Relaxed crystal structures

SrSi7N10 (Pc), relaxed in r2SCAN+rVV10:
{"group": "Pc", "cell": {"a": 6.824, "b": 6.715, "c": 9.594, "beta": 106.2}, "sites": [["Sr", "2a", 0.0025, 0.0542, 0.0028], ["Si", "2a", 0.1014, 0.376, 0.3554], ["Si", "2a", 0.2849, 0.365, 0.6718], ["Si", "2a", 0.4127, 0.0259, 0.3373], ["Si", "2a", 0.4669, 0.3705, 0.9773], ["Si", "2a", 0.5985, 0.0268, 0.6495], ["Si", "2a", 0.655, 0.3803, 0.2811], ["Si", "2a", 0.8423, 0.3949, 0.5913], ["N", "2a", 0.0631, 0.3825, 0.5315], ["N", "2a", 0.2039, 0.1558, 0.3335], ["N", "2a", 0.2462, 0.4149, 0.8403], ["N", "2a", 0.383, 0.1314, 0.6875], ["N", "2a", 0.4518, 0.4614, 0.1412], ["N", "2a", 0.5061, 0.1174, 0.9934], ["N", "2a", 0.6337, 0.1294, 0.3017], ["N", "2a", 0.6643, 0.4987, 0.4405], ["N", "2a", 0.7976, 0.1658, 0.6455], ["N", "2a", 0.8717, 0.421, 0.2256]]}

SrSi7N10 (Pc), relaxed in PBE0:
{"group": "Pc", "cell": {"a": 6.827, "b": 6.731, "c": 9.606, "beta": 106.05}, "sites": [["Sr", "2a", 0.0097, 0.0452, 0.0087], ["Si", "2a", 0.1019, 0.3761, 0.3556], ["Si", "2a", 0.2859, 0.3658, 0.6722], ["Si", "2a", 0.4122, 0.0257, 0.3373], ["Si", "2a", 0.4676, 0.3708, 0.9771], ["Si", "2a", 0.597, 0.0265, 0.6487], ["Si", "2a", 0.655, 0.3805, 0.2811], ["Si", "2a", 0.8417, 0.3951, 0.5911], ["N", "2a", 0.064, 0.3815, 0.5321], ["N", "2a", 0.2036, 0.1558, 0.3337], ["N", "2a", 0.248, 0.4168, 0.8404], ["N", "2a", 0.3829, 0.132, 0.6883], ["N", "2a", 0.4533, 0.4622, 0.141], ["N", "2a", 0.5032, 0.1176, 0.993], ["N", "2a", 0.6311, 0.1299, 0.3], ["N", "2a", 0.6649, 0.4988, 0.4405], ["N", "2a", 0.7943, 0.1657, 0.6419], ["N", "2a", 0.8724, 0.4225, 0.2265]]}

LaSi3N5 (P212121), relaxed in r2SCAN+rVV10:
{"group": "P2_12_12_1", "cell": {"a": 4.808, "b": 7.839, "c": 11.261}, "sites": [["La", "4a", 0.0051, 0.0606, 0.168], ["Si", "4a", 0.0104, 0.1616, 0.84], ["Si", "4a", 0.0188, 0.2931, 0.5834], ["Si", "4a", 0.0197, 0.4677, 0.0416], ["N", "4a", 0.0387, 0.341, 0.9222], ["N", "4a", 0.1611, 0.2065, 0.7064], ["N", "4a", 0.1686, 0.3903, 0.1676], ["N", "4a", 0.1808, 0.9818, 0.9078], ["N", "4a", 0.1985, 0.651, 0.9915]]}
